Relaxed structures: C2/c Pd5B2(100) on C2/c V2Se9(110)

5 cells of Pd5B2(100) on 2 of V2Se9(110), with [02-1] along [1-12]; the film is strained by +2.8% and −4.5% in the plane and +1.0% along its normal. The learned potential PET-MAD placed the film on the substrate, for up to three pairs of terminations. DFT then relaxed up to 6 Å on each side of the interface, with the rest of the substrate held and the rest of the film rigid, and the same atoms of each slab alone.

The interface (40 B, 100 Pd, 108 Se and 24 V atoms), relaxed in r2SCAN+rVV10:
272
Lattice="7.5949 8.178 0 -8.7046 8.178 0 0 0 50.4" pbc="T T F"
Se -3.139 5.797 6.883
Se 5.01 5.797 6.883
Se -5.596 11.335 7.725
Se 2.554 11.335 7.725
Se -1.121 5.812 7.989
Se -1.676 13.99 7.989
V -2.721 4.095 8.547
V -3.276 12.273 8.547
Se -3.16 9.854 8.879
Se 4.99 9.854 8.879
Se 1.713 4.207 9.299
Se 1.159 12.385 9.299
Se -7.526 8.987 9.435
Se 0.623 8.987 9.435
Se -5.512 7.87 9.463
Se 2.638 7.87 9.463
Se -0.784 3.017 9.691
Se -1.339 11.195 9.691
V -5.54 10.364 10.068
V 2.61 10.364 10.068
Se -3.737 4.621 10.502
Se -4.292 12.799 10.502
Se 0.354 6.111 11.56
Se -2.001 7.09 11.569
Se 6.149 7.09 11.569
Se -0.201 14.289 11.56
V -6.565 8.382 11.678
V 1.585 8.382 11.678
Se -4.455 9.686 12.218
Se 3.694 9.686 12.218
Se 2.251 2.63 12.371
Se 1.696 10.808 12.371
Se -0.31 0.729 12.522
Se -5.359 6.322 12.528
Se 2.791 6.322 12.528
Se -0.865 8.907 12.522
Se -1.84 4.296 13.692
Se -2.394 12.474 13.692
V -0.838 6.608 13.796
V -1.393 14.786 13.796
Se -6.539 7.539 14.161
Se 1.61 7.539 14.161
Se 0.135 4.526 14.844
Se -0.419 12.704 14.844
Se -2.91 7.455 14.94
Se 5.24 7.455 14.94
Se -4.385 4.442 15.623
Se 3.765 4.442 15.623
V -1.936 5.373 15.988
V -2.491 13.551 15.988
Se -0.934 7.684 16.091
Se -1.489 15.862 16.091
Se -1.91 3.074 17.261
Se -5.565 5.659 17.255
Se 2.585 5.659 17.255
Se -2.465 11.252 17.261
Se 1.72 2.322 17.483
Se -5.009 9.326 17.462
Se 3.14 9.326 17.462
Se 1.165 10.5 17.483
V -4.913 11.777 18.113
V 3.237 11.777 18.113
Se -0.729 4.897 18.168
Se -3.147 5.891 18.223
Se 5.003 5.891 18.223
Se -1.284 13.075 18.168
Se -7.222 7.548 19.607
Se 0.928 7.548 19.607
Se -1.49 8.542 19.663
Se 6.659 8.542 19.663
V -6.011 9.84 19.718
V 2.139 9.84 19.718
Se -3.939 11.117 20.348
Se 4.21 11.117 20.348
Se 2.79 4.113 20.368
Se 2.235 12.291 20.368
Se 0.245 2.187 20.569
Se -4.804 7.78 20.575
Se 3.346 7.78 20.575
Se -0.31 10.365 20.569
Se -1.285 5.755 21.739
Se -1.84 13.933 21.739
V -8.433 8.066 21.843
V -0.283 8.066 21.843
Se -5.985 8.997 22.208
Se 2.165 8.997 22.208
Se 0.69 5.984 22.891
Se 0.136 14.162 22.891
Se -2.355 8.914 22.987
Se 5.795 8.914 22.987
Se -3.83 5.9 23.67
Se 4.32 5.9 23.67
V -1.381 6.832 24.035
V -1.936 15.01 24.035
Se 0.175 0.965 24.138
Se -0.38 9.143 24.138
Se -1.379 4.535 25.232
Se -4.981 7.226 25.233
Se 3.117 7.153 25.234
Se 3.458 10.88 25.466
Se -1.909 12.747 25.508
Se 2.339 3.737 25.652
Se -4.314 10.845 25.694
Se 1.525 12.116 25.705
V -3.842 5.12 26.076
V 4.346 5.153 26.187
Se -0.196 6.303 26.225
Se -2.589 7.379 26.227
Se 5.52 7.4 26.201
Se -0.763 14.663 26.273
Se 1.271 9.092 27.496
Se -1.329 2.034 27.647
Se -6.618 9.172 27.705
V 2.687 11.392 27.835
V -5.278 11.421 27.907
Se -2.818 4.448 28.219
Se 3.004 5.717 28.205
Se -4.809 5.707 28.26
Se 4.138 9.516 28.552
Se -3.6 13.069 28.721
Se -3.771 9.715 29.029
V 0.508 1.797 29.159
Se -1.603 10.826 29.316
V 0.37 9.283 29.56
Se 0.189 4.135 29.735
Se -1.184 7.501 29.656
Se 1.044 11.702 29.783
Se 2.406 3.165 30.291
Se 6.997 8.362 30.42
Se -5.747 7.448 30.834
Se 1.977 8.089 30.901
Se -3.492 3.57 31.207
Pd -0.954 2.636 31.502
Pd -2.649 10.294 31.564
Pd -0.538 5.388 31.776
Pd -2.319 7.511 31.788
Pd -7.186 9.421 31.789
Pd -4.424 12.541 31.76
Pd -0.297 14.809 31.782
Pd 1.95 10.395 31.867
Pd 1.955 13.186 31.85
Pd 4.101 7.238 31.965
Pd -0.287 9.015 32.791
B -2.662 11.855 32.936
Pd -0.509 11.867 32.857
Pd 1.715 4.107 33.036
Pd 6.483 8.483 33.008
B -1.284 3.87 33.143
Pd -3.014 5.223 33.123
Pd 1.52 6.905 33.068
Pd -4.899 7.446 33.101
B -3.309 8.826 33.07
Pd -2.459 13.882 33.135
B 3.274 5.564 33.205
B -0.644 6.971 33.183
Pd -4.94 10.18 33.189
Pd 4.568 10.645 33.308
B 4.454 8.633 33.538
B 1.718 2.153 33.694
B -5.027 5.477 33.749
B 0.894 10.454 33.659
B -0.898 15.157 33.69
Pd -2.399 10.241 34.366
Pd -0.24 2.509 34.46
Pd -0.506 5.276 34.506
Pd -2.23 7.521 34.521
Pd -7.141 8.422 34.48
Pd 2.485 9.06 34.452
Pd 2.34 11.748 34.478
Pd -4.247 12.37 34.529
Pd 0.542 13.837 34.474
Pd 4.246 6.877 34.597
Pd 2.097 5.603 35.558
Pd 0.158 10.518 35.625
Pd -1.754 15.422 35.639
Pd 2.203 2.813 35.681
Pd -2.589 3.963 35.729
Pd -4.54 6.102 35.685
Pd 0.238 7.761 35.665
Pd -4.514 8.886 35.677
Pd 5.01 9.343 35.664
Pd -1.744 12.636 35.685
B 0.635 4.263 36.137
B 5.427 5.87 36.142
B -2.44 5.995 36.09
B 2.323 7.618 36.087
B -1.372 9.144 36.085
B 3.463 10.793 36.111
B -4.414 10.908 36.11
B -0.541 1.081 36.17
B -6.046 7.567 36.177
B 0.305 12.525 36.184
Pd -0.403 2.819 37.246
Pd -0.704 5.508 37.215
Pd 4.075 7.144 37.215
Pd -2.366 7.726 37.246
Pd -7.446 8.779 37.215
Pd 2.413 9.361 37.246
Pd -2.667 10.415 37.215
Pd 2.112 12.051 37.215
Pd -4.329 12.633 37.246
Pd 0.45 14.268 37.246
Pd 1.72 4.31 38.207
Pd -3.358 5.364 38.175
Pd 1.42 7 38.175
Pd -5.022 7.581 38.207
Pd 6.199 8.636 38.175
Pd -0.243 9.217 38.207
Pd -5.321 10.271 38.175
Pd 4.536 10.852 38.207
Pd -0.542 11.907 38.175
Pd -2.205 14.123 38.207
B 0.414 5.547 39.337
B 5.193 7.183 39.337
B -6.328 8.818 39.337
B -1.549 10.454 39.337
B 3.23 12.09 39.337
B -1.344 2.153 39.376
B 3.435 3.789 39.376
B -3.306 7.06 39.376
B 1.473 8.695 39.376
B -0.49 13.602 39.376
Pd 0.748 2.025 39.733
Pd -1.215 6.932 39.733
Pd 3.564 8.567 39.733
Pd -3.177 11.838 39.733
Pd 1.602 13.474 39.733
Pd -1.1 4.184 39.783
Pd 3.679 5.819 39.783
Pd -7.841 7.455 39.783
Pd -3.062 9.091 39.783
Pd 1.717 10.726 39.783
Pd 1.62 4.397 40.89
Pd -3.477 5.449 40.857
Pd 1.302 7.085 40.857
Pd -5.122 7.668 40.89
Pd 6.081 8.72 40.857
Pd -0.343 9.304 40.89
Pd -5.44 10.356 40.857
Pd 4.436 10.939 40.89
Pd -0.661 11.992 40.857
Pd -2.306 14.211 40.89
B 1.619 2.702 42.27
Pd -0.547 2.818 42.262
B -2.272 4.157 42.296
Pd -0.693 5.555 42.319
B 2.507 5.792 42.296
B -5.123 5.973 42.27
Pd 4.086 7.191 42.319
B -0.344 7.609 42.27
Pd -2.51 7.724 42.262
Pd -7.435 8.827 42.319
B -4.235 9.063 42.296
B 4.435 9.244 42.27
Pd 2.269 9.36 42.262
Pd -2.656 10.462 42.319
B 0.544 10.699 42.296
Pd 2.123 12.098 42.319
B -2.307 12.516 42.27
Pd -4.473 12.631 42.262
Pd 0.306 14.267 42.262
B -1.419 15.606 42.296
Pd -3.404 5.426 43.519
Pd 1.375 7.062 43.519
Pd 6.154 8.698 43.519
Pd -5.367 10.333 43.519
Pd -0.588 11.969 43.519
Pd 1.611 4.325 43.558
Pd -5.131 7.596 43.558
Pd -0.352 9.232 43.558
Pd 4.427 10.867 43.558
Pd -2.315 14.138 43.558

The strained slab of C2/c Pd5B2(100) alone (40 B and 100 Pd atoms), relaxed in r2SCAN+rVV10:
140
Lattice="7.5949 8.178 0 -8.7046 8.178 0 0 0 25.6" pbc="T T F"
Pd -0.613 5.474 6.938
Pd 4.166 7.109 6.938
Pd -7.355 8.745 6.938
Pd -2.576 10.381 6.938
Pd 2.203 12.016 6.938
Pd -0.345 2.752 6.992
Pd -2.308 7.659 6.992
Pd 2.472 9.294 6.992
Pd -4.27 12.565 6.992
Pd 0.509 14.201 6.992
B 1.371 2.229 8.189
B -1.539 4.031 8.178
B -5.371 5.5 8.19
B 3.24 5.667 8.178
B -0.592 7.135 8.189
B 4.187 8.771 8.189
B -3.501 8.938 8.178
B 1.277 10.574 8.178
B -2.554 12.042 8.19
B -0.685 15.481 8.178
Pd 1.677 4.285 8.28
Pd -3.242 5.389 8.295
Pd 1.537 7.025 8.295
Pd -5.065 7.556 8.28
Pd 6.316 8.661 8.295
Pd -0.286 9.192 8.281
Pd -5.205 10.296 8.295
Pd 4.493 10.827 8.281
Pd -0.426 11.932 8.295
Pd -2.249 14.098 8.28
Pd -0.667 5.473 9.605
Pd 4.112 7.109 9.605
Pd -7.409 8.745 9.605
Pd -2.63 10.38 9.605
Pd 2.149 12.016 9.605
Pd -0.323 2.789 9.653
Pd -2.285 7.696 9.653
Pd 2.494 9.332 9.653
Pd -4.248 12.603 9.653
Pd 0.531 14.238 9.653
Pd 2.209 2.894 10.803
Pd -2.676 4.011 10.78
Pd 2.103 5.647 10.78
Pd -4.533 6.165 10.803
Pd 0.246 7.8 10.803
Pd -4.639 8.918 10.78
Pd 5.025 9.436 10.803
Pd 0.14 10.554 10.78
Pd -1.717 12.707 10.803
Pd -1.823 15.461 10.78
B -0.465 1.153 11.098
B 0.552 4.29 11.1
B 5.331 5.925 11.1
B -2.428 6.059 11.098
B -6.19 7.561 11.1
B 2.351 7.695 11.098
B -1.411 9.197 11.099
B 3.368 10.832 11.1
B -4.391 10.966 11.098
B 0.388 12.602 11.098
Pd -0.398 2.829 12.339
Pd -0.699 5.519 12.308
Pd 4.08 7.154 12.308
Pd -2.361 7.736 12.339
Pd -7.441 8.79 12.308
Pd 2.418 9.372 12.339
Pd -2.662 10.425 12.308
Pd 2.117 12.061 12.308
Pd -4.324 12.643 12.339
Pd 0.455 14.279 12.339
Pd 1.725 4.32 13.299
Pd -3.354 5.375 13.268
Pd 1.425 7.01 13.268
Pd -5.017 7.591 13.299
Pd 6.204 8.646 13.268
Pd -0.238 9.227 13.299
Pd -5.316 10.282 13.268
Pd 4.541 10.863 13.299
Pd -0.537 11.917 13.268
Pd -2.201 14.134 13.299
B 0.419 5.557 14.43
B 5.198 7.193 14.43
B -6.323 8.829 14.43
B -1.544 10.464 14.43
B 3.235 12.1 14.43
B -1.339 2.163 14.468
B 3.44 3.799 14.468
B -3.301 7.07 14.468
B 1.477 8.706 14.468
B -0.485 13.613 14.468
Pd 0.753 2.035 14.826
Pd -1.21 6.942 14.826
Pd 3.569 8.578 14.826
Pd -3.173 11.849 14.826
Pd 1.606 13.484 14.826
Pd -1.095 4.194 14.875
Pd 3.684 5.83 14.875
Pd -7.837 7.465 14.875
Pd -3.058 9.101 14.875
Pd 1.721 10.736 14.875
Pd -3.472 5.459 15.949
Pd 1.307 7.095 15.949
Pd 6.086 8.731 15.949
Pd -5.435 10.366 15.949
Pd -0.656 12.002 15.949
Pd 1.625 4.407 15.982
Pd -5.117 7.679 15.982
Pd -0.338 9.314 15.982
Pd 4.441 10.95 15.982
Pd -2.301 14.221 15.982
B 1.624 2.712 17.362
Pd -0.542 2.828 17.355
B -2.267 4.167 17.388
Pd -0.688 5.566 17.411
B 2.512 5.802 17.388
B -5.118 5.984 17.362
Pd 4.091 7.201 17.411
B -0.339 7.619 17.362
Pd -2.505 7.735 17.355
Pd -7.43 8.837 17.411
B -4.23 9.074 17.388
B 4.44 9.255 17.362
Pd 2.274 9.37 17.355
Pd -2.651 10.472 17.411
B 0.549 10.709 17.388
Pd 2.128 12.108 17.411
B -2.302 12.526 17.362
Pd -4.468 12.642 17.355
Pd 0.311 14.277 17.355
B -1.414 15.616 17.388
Pd -3.4 5.437 18.612
Pd 1.379 7.072 18.612
Pd 6.158 8.708 18.612
Pd -5.362 10.344 18.612
Pd -0.583 11.979 18.612
Pd 1.616 4.335 18.65
Pd -5.126 7.606 18.65
Pd -0.347 9.242 18.65
Pd 4.432 10.878 18.65
Pd -2.31 14.149 18.65

The interface (40 B, 100 Pd, 108 Se and 24 V atoms), relaxed in r2SCAN+rVV10:
272
Lattice="7.5949 8.178 0 -8.7046 8.178 0 0 0 50.4" pbc="T T F"
Se -3.139 5.797 7.006
Se 5.01 5.797 7.006
Se -5.596 11.335 7.848
Se 2.554 11.335 7.848
Se -1.121 5.812 8.112
Se -1.676 13.99 8.112
V -2.721 4.095 8.67
V -3.276 12.273 8.67
Se -3.16 9.854 9.002
Se 4.99 9.854 9.002
Se 1.713 4.207 9.422
Se 1.159 12.385 9.422
Se -5.512 7.87 9.586
Se 2.638 7.87 9.586
Se -7.526 8.987 9.558
Se 0.623 8.987 9.558
Se -0.784 3.017 9.814
Se -1.339 11.195 9.814
V -5.54 10.364 10.191
V 2.61 10.364 10.191
Se -3.737 4.621 10.625
Se -4.292 12.799 10.625
Se 0.354 6.111 11.683
Se -2.001 7.09 11.692
Se 6.149 7.09 11.692
Se -0.201 14.289 11.683
V -6.565 8.382 11.801
V 1.585 8.382 11.801
Se -4.455 9.686 12.34
Se 3.694 9.686 12.34
Se 2.251 2.63 12.495
Se 1.696 10.808 12.495
Se -0.31 0.729 12.645
Se -0.865 8.907 12.645
Se -5.359 6.322 12.651
Se 2.791 6.322 12.651
Se -1.84 4.296 13.816
Se -2.394 12.474 13.816
V -0.838 6.608 13.919
V -1.393 14.786 13.919
Se -6.539 7.539 14.284
Se 1.61 7.539 14.284
Se 0.135 4.526 14.967
Se -0.419 12.704 14.967
Se -2.91 7.455 15.063
Se 5.24 7.455 15.063
Se -4.385 4.442 15.746
Se 3.765 4.442 15.746
V -1.936 5.373 16.111
V -2.491 13.551 16.111
Se -0.934 7.684 16.214
Se -1.489 15.862 16.214
Se -1.91 3.074 17.384
Se -5.565 5.659 17.378
Se 2.585 5.659 17.378
Se -2.465 11.252 17.384
Se 1.72 2.322 17.606
Se -5.009 9.326 17.585
Se 3.14 9.326 17.585
Se 1.165 10.5 17.606
V -4.913 11.777 18.236
V 3.237 11.777 18.236
Se -0.729 4.897 18.291
Se -3.147 5.891 18.346
Se 5.003 5.891 18.346
Se -1.284 13.075 18.291
Se -7.222 7.548 19.73
Se 0.928 7.548 19.73
Se -1.49 8.542 19.786
Se 6.659 8.542 19.786
V -6.011 9.84 19.841
V 2.139 9.84 19.841
Se 2.79 4.113 20.491
Se -3.939 11.117 20.471
Se 4.21 11.117 20.471
Se 2.235 12.291 20.491
Se 0.245 2.187 20.692
Se -4.804 7.78 20.698
Se 3.346 7.78 20.698
Se -0.31 10.365 20.692
Se -1.285 5.755 21.862
Se -1.84 13.933 21.862
V -8.433 8.066 21.966
V -0.283 8.066 21.966
Se -5.985 8.997 22.331
Se 2.165 8.997 22.331
Se 0.69 5.984 23.014
Se 0.136 14.162 23.014
Se -2.355 8.914 23.11
Se 5.795 8.914 23.11
Se -3.83 5.9 23.793
Se 4.32 5.9 23.793
V -1.381 6.832 24.158
V -1.936 15.01 24.158
Se 0.175 0.965 24.261
Se -0.38 9.143 24.261
Se -1.368 4.54 25.264
Se 3.103 7.019 25.442
Se -5.016 7.11 25.416
Se 3.58 10.706 25.639
Se -1.84 12.735 25.571
Se 2.509 3.545 25.718
Se 1.628 11.932 25.777
Se -4.151 10.723 25.998
V -3.797 5.006 26.196
V 4.44 5.05 26.337
Se -0.204 6.306 26.309
Se -2.578 7.292 26.396
Se 5.574 7.368 26.393
Se -0.74 14.661 26.377
Se -0.759 2.297 27.512
Se 1.489 8.94 27.874
Se -6.527 8.945 27.974
V 2.685 11.311 27.956
V -5.433 11.342 28.103
Se -2.715 4.14 28.273
Se 0.696 3.946 28.401
Se -4.698 5.536 28.427
Se 3.33 5.668 28.433
Se -3.396 12.72 28.849
Se -1.637 10.351 28.97
Se 3.522 9.19 29.095
Se -3.885 9.404 29.145
V 0.748 1.796 29.395
Se 0.848 11.562 29.692
V 0.111 9.066 29.965
Se 6.589 8.507 30.234
Se 1.112 6.793 30.48
Se -1.75 7.642 30.574
Se 2.42 3.069 30.695
Se -6.449 6.971 30.761
Se -2.871 4.124 31.175
Pd 3.032 8.237 31.492
Pd -1.151 14.4 31.527
Pd -0.906 5.54 31.606
Pd -3.511 11.477 31.571
Pd -1.119 2.527 31.7
Pd -3.737 8.663 31.73
Pd 1.268 12.908 31.819
Pd 3.074 5.351 31.911
Pd -7.849 8.824 31.859
Pd 1.119 10.218 31.928
Pd 5.551 8.335 32.868
Pd -1.201 8.896 32.89
Pd 3.717 10.668 32.922
Pd 0.897 3.961 33.027
Pd 1.008 6.917 33.026
B 3.856 7.057 33.042
Pd -5.676 10.208 32.974
Pd -1.065 11.712 32.985
Pd -3.845 5.285 33.073
Pd -5.815 7.344 33.088
B -2.746 10.395 33.121
Pd -3.219 13.799 33.127
B -3.716 7.32 33.388
B -1.069 13.721 33.43
B 2.996 4.029 33.55
B 0.884 8.929 33.511
B 2.181 12.073 33.505
B -1.861 2.092 33.579
B -0.426 5.5 33.615
B -7.139 8.905 33.754
Pd -1.688 4.015 34.423
Pd 2.874 8.433 34.387
Pd -0.855 15.511 34.438
Pd -1.912 6.738 34.459
Pd -3.869 11.633 34.518
Pd 0.827 13.324 34.532
Pd 0.006 1.833 34.563
Pd 3.118 5.749 34.65
Pd -3.584 8.983 34.552
Pd 1.127 10.634 34.627
Pd 2.172 3.33 35.499
Pd 0.433 5.524 35.546
Pd -4.576 6.607 35.482
Pd 5.271 7.196 35.508
Pd 0.213 8.22 35.473
Pd 4.914 9.88 35.494
Pd -1.484 10.417 35.497
Pd 3.257 12.107 35.512
Pd -1.773 13.142 35.48
Pd -6.264 8.817 35.584
B -2.595 3.372 36.737
B 3.992 8.382 36.736
B 0.231 9.908 36.744
B -2.736 11.663 36.704
B 2.024 13.337 36.748
B -1.75 14.816 36.724
B 1.156 1.879 36.793
B 2.231 4.999 36.771
B -0.783 6.765 36.774
B -4.475 8.258 36.773
Pd -0.483 3.278 36.997
Pd 4.336 4.906 37.025
Pd -2.353 5.415 37.007
Pd 2.422 7.058 37.036
Pd -2.393 8.182 37.002
Pd 2.361 9.803 37.007
Pd -4.29 10.315 37.045
Pd 0.362 14.729 36.985
Pd -0.395 0.509 37.05
Pd 0.473 11.964 37.06
Pd 2.064 3.367 38.199
Pd 0.439 5.585 38.243
Pd -4.678 6.639 38.199
Pd 5.218 7.221 38.243
Pd 0.101 8.274 38.199
Pd -6.303 8.856 38.243
Pd 4.88 9.91 38.199
Pd -1.524 10.492 38.243
Pd 3.255 12.127 38.243
Pd -1.862 13.181 38.199
Pd 0.099 1.874 39.482
Pd -1.795 4.015 39.496
Pd 2.984 5.651 39.496
Pd -1.864 6.781 39.482
Pd 2.915 8.417 39.482
Pd -3.758 8.922 39.496
Pd 1.021 10.558 39.496
Pd -3.827 11.688 39.482
Pd 0.952 13.324 39.482
Pd -0.942 15.465 39.496
B 0.341 3.931 39.622
B -3.454 5.424 39.612
B 5.12 5.566 39.622
B 1.325 7.06 39.612
B -6.401 7.202 39.622
B 6.104 8.695 39.612
B -1.622 8.837 39.622
B -5.417 10.331 39.612
B 3.157 10.473 39.622
B -0.638 11.967 39.612
Pd 2.123 3.362 40.902
Pd 0.374 5.543 40.929
Pd -4.619 6.633 40.902
Pd 5.153 7.178 40.929
Pd 0.16 8.269 40.902
Pd -6.368 8.814 40.929
Pd 4.939 9.904 40.902
Pd -1.589 10.449 40.929
Pd 3.19 12.085 40.929
Pd -1.803 13.176 40.902
Pd -0.298 0.479 42.018
Pd -0.545 3.179 42.05
Pd 4.234 4.814 42.05
Pd -2.261 5.386 42.018
Pd 2.518 7.022 42.018
Pd -2.508 8.085 42.05
Pd 2.271 9.721 42.05
Pd -4.224 10.293 42.018
Pd 0.555 11.928 42.018
Pd 0.308 14.628 42.05
B -1.739 1.678 42.883
B 3.04 3.314 42.883
B -0.353 4.969 42.929
B -3.702 6.585 42.883
B 4.426 6.605 42.929
B -7.095 8.241 42.929
B 1.077 8.221 42.883
B -2.316 9.876 42.929
B 2.463 11.512 42.929
B -0.886 13.127 42.883
Pd 1.553 2.031 43.41
Pd -3.105 3.214 43.362
Pd 1.674 4.85 43.362
Pd -5.189 5.302 43.41
Pd -0.41 6.938 43.41
Pd -5.068 8.121 43.362
Pd 4.369 8.573 43.41
Pd -0.289 9.757 43.362
Pd -2.373 11.844 43.41
Pd -2.252 14.663 43.362

The strained slab of C2/c Pd5B2(100) alone (40 B and 100 Pd atoms), relaxed in r2SCAN+rVV10:
140
Lattice="7.5949 8.178 0 -8.7046 8.178 0 0 0 25.6" pbc="T T F"
Pd -1.612 4.033 7.046
Pd 3.167 5.668 7.045
Pd -3.575 8.939 7.046
Pd 1.204 10.575 7.045
Pd -0.759 15.482 7.047
Pd 0.044 1.837 7.061
Pd -1.918 6.744 7.061
Pd 2.86 8.38 7.059
Pd -3.881 11.65 7.059
Pd 0.897 13.286 7.061
Pd 0.964 4.129 8.222
Pd -3.928 5.228 8.18
Pd 0.852 6.864 8.18
Pd -5.778 7.401 8.222
Pd 5.63 8.499 8.18
Pd -0.999 9.036 8.222
Pd -5.89 10.135 8.18
Pd 3.779 10.672 8.222
Pd -1.112 11.77 8.18
Pd -2.963 13.943 8.222
B -0.761 5.511 8.35
B 4.017 7.147 8.348
B -7.503 8.782 8.35
B -2.725 10.418 8.348
B 2.054 12.054 8.349
B -1.651 2.393 8.354
B 3.129 4.028 8.352
B -3.613 7.299 8.354
B 1.166 8.935 8.353
B -0.798 13.841 8.355
Pd 0.052 1.813 9.736
Pd -1.626 4.027 9.724
Pd 3.153 5.663 9.722
Pd -1.91 6.72 9.736
Pd 2.868 8.356 9.735
Pd -3.589 8.934 9.723
Pd 1.19 10.57 9.723
Pd -3.873 11.627 9.735
Pd 0.905 13.263 9.736
Pd -0.773 15.477 9.724
Pd 2.18 3.298 10.616
Pd -4.561 6.57 10.616
Pd 0.218 8.205 10.616
Pd 4.996 9.841 10.616
Pd -1.746 13.112 10.616
Pd 0.485 5.513 10.654
Pd 5.264 7.148 10.655
Pd -6.257 8.784 10.654
Pd -1.478 10.419 10.655
Pd 3.301 12.055 10.655
B 1.174 1.863 11.828
B -2.582 3.353 11.841
B 2.198 4.988 11.841
B -0.789 6.77 11.828
B -4.544 8.26 11.841
B 3.99 8.406 11.828
B 0.234 9.895 11.841
B -2.752 11.677 11.828
B 2.027 13.313 11.828
B -1.729 14.802 11.841
Pd -0.375 0.489 12.188
Pd -0.475 3.25 12.168
Pd 4.304 4.886 12.167
Pd -2.338 5.396 12.189
Pd 2.441 7.031 12.188
Pd -2.438 8.157 12.168
Pd 2.341 9.792 12.167
Pd -4.301 10.302 12.188
Pd 0.478 11.938 12.188
Pd 0.378 14.699 12.168
Pd 2.053 3.365 13.33
Pd -4.689 6.636 13.33
Pd 0.09 8.271 13.33
Pd 4.869 9.907 13.33
Pd -1.872 13.178 13.33
Pd 0.429 5.582 13.374
Pd 5.208 7.218 13.374
Pd -6.313 8.854 13.374
Pd -1.534 10.489 13.374
Pd 3.245 12.125 13.374
Pd 0.088 1.872 14.613
Pd -1.805 4.013 14.628
Pd 2.974 5.648 14.628
Pd -1.874 6.778 14.613
Pd 2.905 8.414 14.613
Pd -3.768 8.919 14.628
Pd 1.011 10.555 14.628
Pd -3.837 11.685 14.613
Pd 0.942 13.321 14.613
Pd -0.952 15.462 14.628
B -3.464 5.421 14.744
B 1.315 7.057 14.744
B 6.094 8.693 14.744
B -5.427 10.328 14.744
B -0.648 11.964 14.744
B 0.33 3.928 14.753
B 5.109 5.563 14.753
B -6.411 7.199 14.753
B -1.633 8.835 14.753
B 3.146 10.47 14.753
Pd 2.113 3.359 16.033
Pd -4.629 6.63 16.033
Pd 0.15 8.266 16.033
Pd 4.929 9.902 16.033
Pd -1.813 13.173 16.033
Pd 0.364 5.54 16.06
Pd 5.143 7.176 16.06
Pd -6.378 8.811 16.06
Pd -1.599 10.447 16.06
Pd 3.18 12.082 16.06
Pd -0.309 0.476 17.15
Pd -2.272 5.383 17.15
Pd 2.507 7.019 17.15
Pd -4.234 10.29 17.15
Pd 0.545 11.926 17.15
Pd -0.556 3.176 17.181
Pd 4.223 4.811 17.181
Pd -2.518 8.083 17.181
Pd 2.261 9.718 17.181
Pd 0.298 14.625 17.181
B -1.749 1.675 18.015
B 3.03 3.311 18.015
B -3.712 6.582 18.015
B 1.067 8.218 18.015
B -0.896 13.125 18.015
B -0.364 4.966 18.061
B 4.415 6.602 18.061
B -7.105 8.238 18.061
B -2.326 9.873 18.061
B 2.453 11.509 18.061
Pd 1.543 2.028 18.542
Pd -3.116 3.211 18.493
Pd 1.663 4.847 18.493
Pd -5.199 5.299 18.542
Pd -0.42 6.935 18.542
Pd -5.078 8.118 18.493
Pd 4.359 8.57 18.542
Pd -0.299 9.754 18.493
Pd -2.383 11.842 18.542
Pd -2.262 14.661 18.493
